Relaxed structures: amorphous Bi44Pb36Ba20 oxide

A learned potential made each cell by melting and quenching, and DFT then relaxed it at 0 K.

A cell of the glass, with its volume free (Ba9Bi20O55Pb16), relaxed in r2SCAN+rVV10:
100
Lattice="13.2203 0 0 0 13.2203 0 0 0 13.2203" pbc="T T T"
O 7.231 1.176 0.196
Pb 4.667 12.574 0.345
O 7.253 4.197 0.523
O 10.358 8.416 0.687
Pb 11.942 0.895 0.865
O 5.469 6.858 0.977
Pb 5.743 2.643 1.061
Bi 3.484 6.18 1.062
O 2.584 8.056 1.15
O 12.515 2.974 1.266
O 3.895 10.699 1.267
Bi 8.389 13.147 1.413
O 9.939 1.268 1.777
O 8.731 6.331 1.939
Ba 10.331 3.975 2.193
Pb 6.8 5.557 2.264
Pb 1.881 12.449 2.316
O 13.172 0.422 2.74
O 1.039 10.491 2.673
Pb 0.799 2.837 2.818
Pb 9.956 7.94 2.774
O 11.409 6.267 2.963
Bi 0.234 6.92 2.994
Ba 3.266 9.335 3.411
O 0.54 5.017 3.991
O 3.526 12.153 4.142
Pb 3.718 1.237 4.288
O 2.181 7.074 4.301
Bi 12.674 10.518 4.258
O 12.333 2.594 4.377
O 12.713 8.395 4.372
Bi 12.82 0.645 5.086
O 1.669 1.013 5.118
Bi 2.31 5.185 5.317
O 1.015 11.003 5.579
Pb 11.992 4.365 5.71
O 3.598 9.622 6.03
Bi 10.889 8.092 6.248
Bi 3.083 11.785 6.182
O 4.265 0.942 6.339
O 11.665 10.029 6.306
O 0.861 4.045 6.571
Bi 1.278 8.266 6.619
Bi 5.547 9.427 6.867
O 5.346 11.53 6.884
O 2.33 6.394 7.137
O 12.582 7.167 7.147
Pb 6.216 0.366 7.195
O 13.004 0.752 7.297
O 10.985 3.083 7.413
Ba 2.193 1.673 7.946
O 9.878 8.632 8.074
Ba 0.106 11.335 8.208
Bi 4.569 4.533 8.277
Pb 9.818 10.89 8.334
O 1.301 8.992 8.595
Bi 0.612 4.996 8.659
Bi 11.714 1.716 8.761
Pb 9.568 4.646 8.76
O 5.018 9.199 8.784
O 5.243 0.359 9.099
O 5.185 6.218 9.146
O 1.965 12.606 9.322
O 0.126 2.945 9.422
O 2.719 4.377 9.371
O 11.476 5.333 9.589
O 5.661 3.396 9.694
Ba 12.085 7.988 9.695
O 11.412 10.753 9.768
Ba 3.117 7.601 9.901
Bi 8.007 8.381 9.892
Ba 4.251 11.324 9.947
O 8.252 10.487 10.054
O 10.211 2.999 10.294
O 3.09 1.77 10.604
O 0.783 6.106 10.725
Bi 5.186 1.69 10.82
O 8.416 5.11 10.833
O 9.791 8.208 11.043
Pb 1.523 0.266 11.218
Pb 7.801 12.426 11.193
Bi 11.815 4.194 11.412
Ba 5.927 5.604 11.598
Pb 2.439 3.822 11.653
Bi 8.532 3.25 11.82
O 7.065 7.988 11.752
O 3.979 9.214 11.867
O 0.188 8.783 12.005
O 6.01 11.535 12.121
O 3.269 6.02 12.231
O 2.976 12.138 12.2
O 11.585 6.234 12.308
Ba 10.967 10.305 12.261
O 4.6 3.284 12.502
Bi 9.486 6.836 12.705
Bi 0.415 6.856 12.655
O 10.159 3.957 12.882
O 9.174 12.119 12.995
Pb 5.92 9.274 13.145
Bi 2.412 9.915 13.086

A cell of the glass, with its volume free (Ba9Bi20O55Pb16), relaxed in r2SCAN+rVV10:
100
Lattice="13.1102 0 0 0 13.1102 0 0 0 13.1102" pbc="T T T"
O 5.17 11.712 0.158
O 0.901 1.869 0.268
O 10.654 1.088 0.408
Bi 12.076 2.7 0.617
Bi 7.659 4.18 0.774
Bi 6.898 10.68 0.771
O 9.732 4.315 1.132
Pb 11.863 12.472 1.111
Pb 10.671 6.358 1.176
O 7.505 2.357 1.713
Pb 3.434 11.93 1.693
O 7.501 12.522 1.88
O 0.953 6.903 2.014
O 2.54 9.877 2.182
Pb 0.411 9.124 2.272
O 12.554 1.243 2.524
Pb 1.602 1.805 2.608
O 10.605 12.075 2.833
Bi 2.389 5.664 2.894
Bi 6.145 0.452 3.131
Ba 9.642 1.413 3.071
O 1.113 4.043 3.083
O 5.027 11.695 3.221
Bi 11.578 4.331 4.065
Ba 8.724 11.028 4.065
Pb 3.125 9.942 4.405
O 2.197 11.997 4.394
O 0.869 9.268 4.483
O 7.628 0.307 4.574
Ba 12.563 12.091 4.579
O 2.178 6.461 4.804
O 9.876 3.386 4.929
O 11.02 6.14 4.936
O 8.964 8.545 4.92
Pb 8.622 6.311 5.023
O 1.539 1.689 5.057
O 12.637 3.795 5.798
O 10.735 10.797 5.824
Bi 0.693 7.626 5.867
Bi 2.532 0.132 6.032
O 10.816 0.568 6.031
Bi 1.721 3.785 5.954
Bi 6.235 3.811 6.51
Bi 10.349 8.654 6.484
Pb 9.224 1.967 6.56
O 4.15 3.683 6.583
O 6.367 5.873 6.63
O 2.249 8.504 6.895
O 0.675 12.755 6.863
Ba 3.846 6.342 7.082
O 9.209 6.787 7.123
Bi 12.596 1.614 7.202
Pb 6.115 11.68 7.248
O 1.126 5.659 7.416
Ba 11.219 5.195 7.517
O 9.083 9.845 7.734
Bi 10.212 11.734 7.681
O 1.499 2.742 7.809
O 7.999 12.713 7.842
O 5.335 0.463 8.269
O 10.72 2.732 8.319
Ba 7.19 7.977 8.359
O 6.333 3.418 8.629
Ba 3.808 2.585 8.934
Pb 2.805 9.3 8.941
O 4.618 7.832 9.039
O 6.351 10.516 9.098
O 11.684 10.766 9.055
O 12.414 0.643 9.19
Bi 7.123 1.005 9.207
Bi 0.421 11.786 9.328
O 3.492 5.039 9.545
Bi 1.23 5.29 9.479
O 12.151 6.206 9.797
Pb 7.834 4.517 9.993
O 1.99 7.224 9.987
Pb 10.691 1.505 10.196
O 0.827 9.806 10.332
O 8.78 8.666 10.484
Bi 8.118 10.835 10.49
Ba 11.598 8.598 10.639
O 6.817 6.396 10.7
Bi 4.036 6.842 10.767
O 6.766 12.773 10.83
Pb 4.883 11.222 10.955
Pb 1.08 1.475 11.239
Pb 10.959 4.949 11.188
O 12.177 2.632 11.426
O 0.529 12.449 11.387
O 3.419 9.02 11.517
O 6.549 9.851 11.69
O 7.664 3.364 11.916
Bi 7.815 7.698 12.041
Bi 1.696 10.038 12.215
O 9.775 6.753 12.277
O 8.556 11.263 12.69
Ba 8.132 0.771 12.815
O 0.325 8.467 12.761
O 12.239 5.519 12.945
Pb 1.111 6.447 12.864

A cell of the glass, with its volume free (Ba9Bi20O55Pb16), relaxed in r2SCAN+rVV10:
100
Lattice="12.8661 0 0 0 12.8661 0 0 0 12.8661" pbc="T T T"
Pb 5.34 4.183 0.152
Bi 11.111 2.092 0.56
O 10.989 9.523 0.628
O 2.386 9.589 0.565
O 8.989 12.1 0.558
Pb 8.915 5.35 0.78
O 10.833 6.546 1.01
O 4.754 7.29 1.197
O 3.52 3.942 1.387
O 8.307 7.414 1.556
Ba 3.686 1.306 1.815
Pb 7.478 1.828 1.756
O 12.751 2.262 1.867
O 10.485 4.065 2.007
O 6.789 12.621 1.972
Bi 10.414 8.3 2.197
Bi 12.257 5.27 2.318
O 10.788 0.357 2.483
Pb 3.156 9.537 2.615
Pb 0.082 0.242 2.656
Pb 6.444 7.703 2.719
Bi 8.959 12.056 2.676
Pb 3.548 5.612 2.787
O 12.4 7.446 2.913
O 3.327 11.703 2.925
O 5.781 2.479 2.985
O 5.787 5.534 3.083
O 8.43 1.077 3.629
Ba 10.635 2.443 4.128
O 1.249 9.885 4.055
O 11.929 4.918 4.419
O 3.372 1.09 4.493
Bi 6.144 3.888 4.466
Ba 5.967 12.842 4.568
Pb 0.841 7.749 4.675
O 12.834 1.166 4.764
O 4.053 4.187 4.789
Pb 11.945 10.552 4.766
Bi 2.423 12.004 4.836
O 6.578 10.209 4.904
O 12.103 8.668 5.84
O 4.117 11.324 5.892
Bi 3.426 2.571 6.048
O 5.486 2.186 6.065
Pb 0.409 4.651 6.138
Pb 8.337 10.462 6.178
Bi 5.095 9.417 6.257
O 10.416 0.873 6.628
O 12.623 11.563 6.566
Bi 12.473 0.908 6.809
O 7.263 12.224 6.931
O 11.863 3.298 7.098
Pb 9.617 3.387 7.138
Pb 10.665 7.571 7.27
O 7.113 8.967 7.278
O 12.56 6.235 7.702
Bi 6.336 3.141 8.159
O 4.238 3.265 8.312
O 9.635 5.34 8.329
O 4.834 10.111 8.299
Bi 5.701 12.262 8.428
Bi 9.42 0.19 8.679
Pb 12.853 10.751 8.69
O 11.81 8.643 8.95
O 9.684 2.328 9.061
Bi 0.775 7.518 9.067
O 11.414 12.314 9.285
O 6.521 1.425 9.371
Pb 3.127 4.893 9.43
Bi 6.829 9.103 9.42
O 7.166 11.182 9.625
Bi 8.166 6.042 9.688
Ba 11.743 4.337 9.756
O 8.827 8.384 9.879
O 6.717 4.298 9.962
O 1.541 3.489 10.102
Ba 0.447 0.957 10.58
Ba 3.329 10.179 10.637
O 0.269 6.344 10.683
O 4.541 12.438 10.748
Bi 4.224 1.658 10.832
O 9.126 0.262 10.928
Ba 8.159 2.601 11.201
O 3.352 7.531 11.193
O 1.273 11.586 11.175
O 9.436 5.421 11.257
Ba 10.841 7.893 11.431
O 3.767 4.318 11.453
O 0.521 8.919 11.507
O 12.322 2.996 11.935
O 5.59 9.501 11.935
Bi 10.341 11.692 11.879
Bi 5.29 7.456 12.043
O 2.469 1.707 12.298
Bi 1.708 3.703 12.291
Ba 6.61 11.841 12.259
O 5.54 1.89 12.515
O 11.832 0.144 12.578
Pb 1.647 7.335 12.598
Bi 0.553 10.575 12.859

A cell of the glass, with its volume free (Ba9Bi20O55Pb16), relaxed in r2SCAN+rVV10:
100
Lattice="12.8918 0 0 0 12.8918 0 0 0 12.8918" pbc="T T T"
Pb 6.747 1.794 0.027
Ba 2.866 3.59 0.207
Bi 10.299 8.058 0.198
O 1.594 1.278 0.351
O 9.74 0.787 0.482
Bi 11.057 12.038 0.718
Bi 3.119 12.575 0.652
Pb 1.969 9.431 0.897
O 3.996 10.423 1.103
O 12.241 7.72 1.376
O 7.828 2.863 1.612
Bi 0.502 5.887 1.681
Ba 9.336 5.024 2.044
O 6.448 8.665 2.066
O 3.517 5.084 2.315
O 9.523 7.821 2.425
O 9.902 11.779 2.443
Bi 1.079 1.356 2.587
O 10.829 2.769 2.579
O 0.729 3.763 2.594
Pb 9.099 1.357 2.749
O 3.064 2.352 2.69
O 2.443 12.441 2.668
Pb 5.366 10.533 2.785
Bi 3.605 7.17 2.897
Ba 5.908 4.153 2.97
O 11.749 5.581 3.001
O 12.19 10.18 2.97
O 1.46 6.996 3.217
Pb 11.65 7.991 3.54
O 7.434 6.143 3.597
Bi 7.794 8.16 3.575
Bi 11.83 3.737 4.108
Bi 2.527 3.958 4.051
O 4.109 9.308 4.148
Bi 10.963 11.247 4.25
Ba 1.606 10.484 4.354
O 12.359 12.768 4.415
O 1.494 2.001 4.783
O 9.817 4.396 4.785
O 4.127 6.414 4.764
O 4.473 3.202 4.923
Ba 4.002 0.709 5.01
O 6.74 0.126 5.283
O 7.008 3.952 5.456
Bi 8.441 5.397 5.951
Pb 4.291 8.183 6.078
O 2.204 8.65 6.197
O 12.66 9.998 6.162
O 2.07 12.322 6.219
Pb 0.424 0.855 6.264
Pb 8.045 1.722 6.433
Bi 5.207 3.891 6.746
Bi 6.637 11.612 6.793
Bi 0.38 8.106 7.19
O 6.141 2.163 7.422
O 4.764 12.334 7.446
O 3.513 2.416 7.627
Pb 11.665 11.191 7.691
O 8.56 4.285 7.846
Bi 2.624 11.142 8.033
O 7.907 12.75 7.961
O 11.637 9.141 8.483
Bi 11.277 2.812 8.745
O 8.858 7.095 8.815
Pb 2.289 3.885 8.932
O 0.568 11.542 8.905
Bi 4.594 1.151 8.994
O 1.401 8.277 9.028
O 0.417 2.754 9.137
Ba 6.575 8.457 9.515
O 4.113 9.605 9.452
O 3.012 12.671 9.474
Bi 8.674 5.227 9.745
Pb 9.835 8.887 9.659
O 10.931 4.645 9.771
Bi 3.268 7.648 10.323
Ba 8.723 12.793 10.328
O 10.957 1.521 10.382
O 3.197 2.577 10.451
O 6.517 6.031 10.565
Ba 1.001 0.739 10.703
Bi 5.257 4.251 10.68
Ba 0.245 9.725 10.747
O 6.968 10.783 10.782
O 11.252 7.862 11.01
O 3.637 5.41 11.243
O 8.152 2.33 11.324
Pb 12.095 5.825 11.277
Pb 4.707 10.72 11.263
O 5.054 8.422 11.655
O 2.039 8.262 11.902
O 8.108 8.241 12.144
Pb 10.131 2.693 12.215
O 9.975 10.925 12.185
O 1.666 11.323 12.58
O 5.51 3.637 12.693
O 10.352 5.941 12.726
Pb 6.294 7.022 12.794
Pb 7.767 10.357 12.829
